Relaxed crystal structures

KZrSe2 (R-3m), relaxed in r2SCAN+rVV10:
{"group": "R-3m", "cell": {"a": 3.88, "c": 23.076}, "sites": [["K", "3a", 0, 0, 0], ["Zr", "3b", 0, 0, 0.5], ["Se", "6c", 0, 0, 0.2353]]}

KCuHfSe3 (P21/m), relaxed in r2SCAN+rVV10:
{"group": "P2_1/m", "cell": {"a": 8.598, "b": 3.866, "c": 10.244, "beta": 121.08}, "sites": [["K", "2e", 0.4653, 0.25, 0.7418], ["Cu", "2e", 0.984, 0.25, 0.4023], ["Hf", "2e", 0.0239, 0.25, 0.8348], ["Se", "2e", 0.8137, 0.25, 0.541], ["Se", "2e", 0.7459, 0.25, 0.1356], ["Se", "2e", 0.1855, 0.25, 0.1479]]}

CuAlSe2 (P-4m2), relaxed in r2SCAN:
{"group": "P-4m2", "cell": {"a": 3.912, "c": 5.638}, "sites": [["Cu", "1a", 0, 0, 0], ["Al", "1c", 0.5, 0.5, 0.5], ["Se", "2g", 0, 0.5, 0.2486]]}
